Relaxed crystal structures

SnSb3 (R-3m), relaxed in r2SCAN+rVV10:
{"group": "R-3m", "cell": {"a": 8.588, "c": 11.239}, "sites": [["Sn", "6c", 0, 0, 0.2388], ["Sb", "18h", 0.1632, 0.8368, 0.5682]]}

Li2Ac2Sn3 (Cmcm), relaxed in r2SCAN+rVV10:
{"group": "Cmcm", "cell": {"a": 4.94, "b": 20.706, "c": 7.618}, "sites": [["Li", "8f", 0, 0.1922, 0.0645], ["Ac", "4c", 0, 0.3395, 0.25], ["Ac", "4c", 0, 0.551, 0.25], ["Sn", "4c", 0, 0.7195, 0.25], ["Sn", "8f", 0, 0.0653, 0.5614]]}

La2SnSb (R-3m), relaxed in r2SCAN+rVV10:
{"group": "R-3m", "cell": {"a": 4.5, "c": 23.9}, "sites": [["Sn", "3a", 0, 0, 0], ["Sb", "3b", 0, 0, 0.5], ["La", "6c", 0, 0, 0.2473]]}

Ca3Cu6Sn5 (Immm), relaxed in r2SCAN+rVV10:
{"group": "Immm", "cell": {"a": 4.331, "b": 9.959, "c": 12.688}, "sites": [["Ca", "2a", 0, 0, 0], ["Ca", "4i", 0, 0, 0.3111], ["Cu", "4h", 0, 0.199, 0.5], ["Cu", "8l", 0, 0.2818, 0.1153], ["Sn", "2d", 0.5, 0, 0.5], ["Sn", "8l", 0, 0.3437, 0.3265]]}

Sr2CuSn6 (Amm2), relaxed in r2SCAN+rVV10:
{"group": "Amm2", "cell": {"a": 4.545, "b": 4.479, "c": 24.636}, "sites": [["Sr", "2a", 0, 0, 0], ["Sr", "2a", 0, 0, 0.3358], ["Cu", "2b", 0.5, 0, 0.5559], ["Sn", "2a", 0, 0, 0.6117], ["Sn", "2a", 0, 0, 0.728], ["Sn", "2b", 0.5, 0, 0.112], ["Sn", "2b", 0.5, 0, 0.2284], ["Sn", "2b", 0.5, 0, 0.452], ["Sn", "2b", 0.5, 0, 0.8812]]}
